Relaxed structures: P63/mmc RhTe(10-11) on P-3m1 TiSe2(0001)

4 cells of RhTe(10-11) on 10 of TiSe2(0001), with [11-2-3] along [11-20]; the film is strained by +3.2% and −1.2% in the plane and −1.1% along its normal. The learned potential PET-MAD placed the film on the substrate, for up to three pairs of terminations. DFT then relaxed up to 6 Å on each side of the interface, with the rest of the substrate held and the rest of the film rigid, and the same atoms of each slab alone.

The interface (32 Rh, 40 Se, 32 Te and 20 Ti atoms), relaxed in r2SCAN+rVV10:
124
Lattice="-7.0923 0 0 -1.7731 -15.3553 0 0 0 34.56" pbc="T T F"
Se -7.095 -14.332 6.586
Se -3.548 -14.332 6.586
Se -5.321 -11.261 6.586
Se -1.775 -11.261 6.586
Se -7.095 -8.19 6.586
Se -3.548 -8.19 6.586
Se -5.322 -5.119 6.586
Se -1.775 -5.119 6.586
Se -7.095 -2.048 6.586
Se -3.548 -2.048 6.586
Ti -7.101 -12.295 8.104
Ti -3.554 -12.295 8.104
Ti -5.327 -9.224 8.104
Ti -1.781 -9.224 8.104
Ti -7.101 -6.153 8.104
Ti -3.554 -6.153 8.104
Ti -5.327 -3.082 8.104
Ti -1.781 -3.082 8.104
Ti -3.554 -0.011 8.104
Ti -0.008 -0.011 8.104
Se -5.322 -13.306 9.625
Se -1.776 -13.306 9.625
Se -7.095 -10.234 9.625
Se -3.549 -10.234 9.625
Se -5.322 -7.163 9.625
Se -1.776 -7.163 9.625
Se -7.095 -4.092 9.625
Se -3.549 -4.092 9.625
Se -5.322 -1.021 9.625
Se -1.776 -1.021 9.625
Se -7.072 -14.304 12.498
Se -3.523 -14.304 12.5
Se -7.045 -2.107 12.55
Se -3.504 -2.119 12.539
Se -5.331 -11.196 12.642
Se -1.766 -11.188 12.651
Se -5.279 -5.194 12.735
Se -1.754 -5.208 12.735
Se -7.113 -8.194 12.8
Se -3.526 -8.182 12.803
Ti -7.047 -0.002 13.978
Ti -3.518 -0.007 13.967
Ti -7.098 -12.301 14.104
Ti -3.542 -12.286 14.063
Ti -1.719 -3.073 14.11
Ti -5.256 -3.04 14.093
Ti -5.317 -9.21 14.253
Ti -1.782 -9.228 14.325
Ti -7.05 -6.127 14.294
Ti -3.516 -6.11 14.319
Se -5.309 -13.378 15.54
Se -5.28 -0.97 15.547
Se -1.733 -0.98 15.484
Se -1.778 -13.36 15.564
Se -3.577 -10.326 15.739
Se -7.031 -4 15.651
Se -3.493 -3.976 15.749
Se -7.108 -10.346 15.784
Se -5.301 -7.155 15.8
Se -1.769 -7.16 15.927
Te -6.535 -8.504 18.641
Te -0.832 -4.68 18.639
Te -2.185 -0.848 18.648
Te -5.204 -12.37 18.655
Rh -1.868 -7.155 18.779
Te -8.527 -13.433 18.946
Rh -3.239 -3.315 18.916
Te -5.503 -1.9 18.934
Rh -7.564 -10.951 18.966
Te -2.78 -9.631 18.964
Te -4.171 -5.783 18.964
Rh -6.258 -14.798 19.117
Rh -3.744 -14.076 20.346
Rh -6.492 -6.435 20.339
Rh -0.718 -2.597 20.34
Rh -5.118 -10.262 20.35
Te -1.767 -7.136 21.381
Te -7.448 -10.966 21.491
Te -3.066 -3.285 21.454
Te -6.03 -14.786 21.598
Rh -8.34 -13.511 21.629
Rh -2.645 -9.656 21.636
Rh -4.037 -5.751 21.641
Rh -5.346 -1.858 21.632
Te -3.866 -11.98 21.944
Te -5.228 -8.139 21.947
Te -6.546 -4.311 21.944
Te -0.738 -0.486 21.936
Rh -6.174 -12.633 23.195
Rh -7.507 -8.806 23.157
Rh -1.716 -5.074 23.17
Rh -3.06 -1.233 23.218
Te -8.532 -13.36 24.317
Te -2.77 -9.521 24.317
Te -4.1 -5.683 24.317
Te -5.429 -1.844 24.317
Rh -3.88 -12.041 24.62
Rh -5.21 -8.202 24.62
Rh -6.539 -4.363 24.62
Rh -0.777 -0.524 24.62
Te -4.934 -14.478 24.903
Te -6.263 -10.639 24.903
Te -7.593 -6.8 24.903
Te -1.831 -2.962 24.903
Rh -7.376 -15.083 25.877
Rh -1.613 -11.244 25.877
Rh -2.943 -7.405 25.877
Rh -4.273 -3.567 25.877
Rh -2.704 -13.78 26.693
Rh -4.033 -9.941 26.693
Rh -5.363 -6.102 26.693
Rh -6.693 -2.263 26.693
Rh -5.146 -14.737 27.456
Rh -6.476 -10.898 27.456
Rh -7.805 -7.059 27.456
Rh -2.043 -3.22 27.456
Te -7.43 -13.289 27.886
Te -1.668 -9.451 27.886
Te -2.998 -5.612 27.886
Te -4.327 -1.773 27.886
Te -4.201 -12.172 28.128
Te -5.531 -8.334 28.128
Te -6.861 -4.495 28.128
Te -1.099 -0.656 28.128

The strained slab of P63/mmc RhTe(10-11) alone (32 Rh and 32 Te atoms), relaxed in r2SCAN+rVV10:
64
Lattice="-7.0923 0 0 -1.7731 -15.3553 0 0 0 23.04" pbc="T T F"
Te -5.344 -12.438 6.765
Te -6.674 -8.599 6.765
Te -0.911 -4.761 6.765
Te -2.241 -0.922 6.765
Te -8.622 -13.495 7.069
Te -2.859 -9.656 7.069
Te -4.189 -5.817 7.069
Te -5.519 -1.978 7.069
Rh -6.335 -14.865 7.291
Rh -7.664 -11.026 7.291
Rh -1.902 -7.187 7.292
Rh -3.232 -3.349 7.291
Rh -3.824 -14.159 8.469
Rh -5.154 -10.321 8.469
Rh -6.483 -6.482 8.469
Rh -0.721 -2.643 8.469
Te -6.078 -14.801 9.769
Rh -8.414 -13.44 9.796
Te -7.408 -10.962 9.769
Rh -2.652 -9.601 9.796
Te -1.645 -7.123 9.769
Rh -3.98 -5.763 9.796
Te -2.975 -3.284 9.769
Rh -5.31 -1.924 9.796
Te -3.852 -12.017 10.099
Te -5.181 -8.178 10.099
Te -6.512 -4.339 10.099
Te -0.749 -0.5 10.099
Rh -6.167 -12.716 11.423
Rh -7.497 -8.877 11.423
Rh -1.735 -5.038 11.423
Rh -3.065 -1.199 11.423
Te -8.521 -13.374 12.511
Te -2.758 -9.535 12.511
Te -4.088 -5.697 12.511
Te -5.418 -1.858 12.511
Rh -3.868 -12.055 12.814
Rh -5.198 -8.216 12.814
Rh -6.528 -4.377 12.814
Rh -0.765 -0.538 12.814
Te -4.922 -14.492 13.097
Te -6.252 -10.653 13.097
Te -7.582 -6.814 13.097
Te -1.819 -2.976 13.097
Rh -7.364 -15.097 14.071
Rh -1.602 -11.258 14.071
Rh -2.932 -7.419 14.071
Rh -4.261 -3.58 14.071
Rh -2.692 -13.794 14.886
Rh -4.022 -9.955 14.886
Rh -5.351 -6.116 14.886
Rh -6.681 -2.277 14.886
Rh -5.134 -14.751 15.649
Rh -6.464 -10.912 15.649
Rh -7.794 -7.073 15.649
Rh -2.031 -3.234 15.649
Te -7.419 -13.303 16.08
Te -1.656 -9.465 16.08
Te -2.986 -5.626 16.08
Te -4.316 -1.787 16.08
Te -4.19 -12.186 16.322
Te -5.52 -8.348 16.322
Te -6.849 -4.509 16.322
Te -1.087 -0.67 16.322

The interface (32 Rh, 40 Se, 32 Te and 20 Ti atoms), relaxed in r2SCAN+rVV10:
124
Lattice="-7.0923 0 0 -1.7731 -15.3553 0 0 0 34.56" pbc="T T F"
Se -7.095 -14.332 6.717
Se -3.548 -14.332 6.717
Se -5.321 -11.261 6.717
Se -1.775 -11.261 6.717
Se -7.095 -8.19 6.717
Se -3.548 -8.19 6.717
Se -5.322 -5.119 6.717
Se -1.775 -5.119 6.717
Se -7.095 -2.048 6.717
Se -3.548 -2.048 6.717
Ti -7.101 -12.295 8.235
Ti -3.554 -12.295 8.235
Ti -5.327 -9.224 8.235
Ti -1.781 -9.224 8.235
Ti -7.101 -6.153 8.235
Ti -3.554 -6.153 8.235
Ti -5.327 -3.082 8.235
Ti -1.781 -3.082 8.235
Ti -3.554 -0.011 8.235
Ti -0.008 -0.011 8.235
Se -5.322 -13.306 9.756
Se -1.776 -13.306 9.756
Se -7.095 -10.234 9.756
Se -3.549 -10.234 9.756
Se -5.322 -7.163 9.756
Se -1.776 -7.163 9.756
Se -7.095 -4.092 9.756
Se -3.549 -4.092 9.756
Se -5.322 -1.021 9.756
Se -1.776 -1.021 9.756
Se -1.754 -11.354 12.585
Se -5.282 -11.317 12.588
Se -7.106 -8.052 12.63
Se -3.576 -8.109 12.582
Se -7.106 -14.45 12.835
Se -3.493 -14.443 12.825
Se -5.405 -5.037 12.833
Se -1.827 -5.003 12.878
Se -3.581 -2.057 12.951
Se -7.11 -2.035 12.98
Ti -5.368 -9.203 14.006
Ti -1.76 -9.245 13.951
Ti -7.016 -12.306 14.138
Ti -3.545 -12.284 14.111
Ti -3.625 -6.177 14.24
Ti -5.257 -15.311 14.386
Ti -7.173 -6.042 14.357
Ti -8.863 -15.347 14.47
Ti -5.349 -3.104 14.451
Ti -1.792 -2.988 14.498
Se -7.088 -10.186 15.492
Se -3.516 -10.191 15.533
Se -5.285 -13.164 15.743
Se -5.435 -7.314 15.74
Se -1.881 -7.337 15.688
Se -1.695 -13.061 15.864
Se -3.553 -4.222 15.899
Se -5.233 -1.004 15.992
Se -7.214 -4.167 16.088
Se -1.78 -0.899 16.082
Rh -5.246 -3.223 17.423
Rh -8.492 -14.991 17.495
Rh -3.697 -7.134 17.491
Rh -2.713 -11.276 17.597
Te -6.224 -14.271 18.728
Te -7.447 -10.461 18.664
Te -1.568 -6.586 18.828
Rh -0.497 -4.197 18.837
Te -3.066 -2.762 18.822
Rh -6.237 -7.977 18.905
Rh -1.971 -0.412 18.874
Rh -5.096 -11.846 18.983
Te -3.89 -9.394 19.001
Te -5.171 -5.516 19.022
Te -6.644 -1.693 19.128
Te -2.716 -13.291 19.16
Rh -7.421 -12.528 20.414
Rh -1.527 -8.691 20.433
Rh -4.299 -0.98 20.448
Rh -2.867 -4.845 20.466
Te -5.061 -11.834 21.548
Te -6.298 -8.006 21.506
Te -0.533 -4.163 21.51
Te -1.943 -0.33 21.527
Rh -2.682 -13.255 21.819
Rh -3.974 -9.435 21.754
Rh -5.301 -5.571 21.754
Rh -6.669 -1.693 21.807
Te -7.361 -14.625 22.104
Te -1.591 -10.804 22.079
Te -2.885 -6.98 22.082
Te -4.229 -3.12 22.102
Rh -4.972 -13.923 23.24
Rh -6.302 -10.084 23.24
Rh -7.632 -6.245 23.24
Rh -1.869 -2.406 23.24
Te -2.656 -13.231 24.532
Te -3.985 -9.393 24.532
Te -5.315 -5.554 24.532
Te -6.645 -1.715 24.532
Rh -7.284 -14.612 24.766
Rh -1.522 -10.773 24.766
Rh -2.852 -6.935 24.766
Rh -4.182 -3.096 24.766
Te -6.217 -12.168 24.866
Te -7.547 -8.329 24.866
Te -1.784 -4.49 24.866
Te -3.114 -0.652 24.866
Rh -2.635 -15.346 26.193
Rh -3.965 -11.507 26.193
Rh -5.295 -7.668 26.193
Rh -6.624 -3.829 26.193
Rh -6.454 -12.25 27.387
Rh -7.784 -8.411 27.387
Rh -2.021 -4.572 27.387
Rh -3.351 -0.734 27.387
Te -7.391 -14.703 27.468
Te -1.629 -10.864 27.468
Te -2.959 -7.025 27.468
Te -4.289 -3.186 27.468
Te -4.122 -13.643 27.887
Te -5.452 -9.805 27.887
Te -6.782 -5.966 27.887
Te -1.019 -2.127 27.887

The strained slab of P63/mmc RhTe(10-11) alone (32 Rh and 32 Te atoms), relaxed in r2SCAN+rVV10:
64
Lattice="-7.0923 0 0 -1.7731 -15.3553 0 0 0 23.04" pbc="T T F"
Te -2.985 -13.364 6.694
Te -4.314 -9.523 6.694
Te -5.645 -5.686 6.694
Te -6.975 -1.847 6.694
Te -6.249 -14.567 6.978
Te -7.577 -10.729 6.977
Te -1.815 -6.89 6.977
Te -3.145 -3.052 6.976
Rh -5.306 -12.192 7.339
Rh -6.636 -8.354 7.339
Rh -0.873 -4.515 7.34
Rh -2.205 -0.676 7.338
Rh -8.636 -14.985 8.189
Rh -2.871 -11.143 8.186
Rh -4.203 -7.304 8.188
Rh -5.531 -3.464 8.186
Rh -7.459 -12.412 9.056
Rh -1.697 -8.573 9.055
Rh -3.027 -4.734 9.056
Rh -4.357 -0.895 9.056
Te -4.989 -11.858 9.88
Te -6.32 -8.02 9.88
Te -0.557 -4.181 9.881
Te -1.888 -0.342 9.88
Rh -2.628 -13.252 10.363
Rh -3.958 -9.414 10.363
Rh -5.287 -5.574 10.363
Rh -6.617 -1.738 10.363
Te -7.37 -14.588 10.564
Te -1.607 -10.749 10.563
Te -2.937 -6.91 10.563
Te -4.267 -3.071 10.563
Rh -4.974 -13.905 11.688
Rh -6.304 -10.066 11.688
Rh -7.634 -6.228 11.688
Rh -1.871 -2.389 11.688
Te -2.657 -13.214 12.98
Te -3.987 -9.375 12.98
Te -5.317 -5.536 12.98
Te -6.647 -1.698 12.98
Rh -7.286 -14.595 13.214
Rh -1.524 -10.756 13.214
Rh -2.853 -6.917 13.214
Rh -4.183 -3.078 13.214
Te -6.219 -12.151 13.314
Te -7.548 -8.312 13.314
Te -1.786 -4.473 13.314
Te -3.116 -0.634 13.314
Rh -2.637 -15.328 14.641
Rh -3.967 -11.489 14.641
Rh -5.296 -7.65 14.641
Rh -6.626 -3.812 14.641
Rh -6.455 -12.233 15.836
Rh -7.785 -8.394 15.836
Rh -2.023 -4.555 15.836
Rh -3.353 -0.716 15.836
Te -7.393 -14.685 15.916
Te -1.631 -10.846 15.916
Te -2.961 -7.008 15.916
Te -4.29 -3.169 15.916
Te -4.124 -13.626 16.335
Te -5.454 -9.787 16.335
Te -6.784 -5.948 16.335
Te -1.021 -2.11 16.335
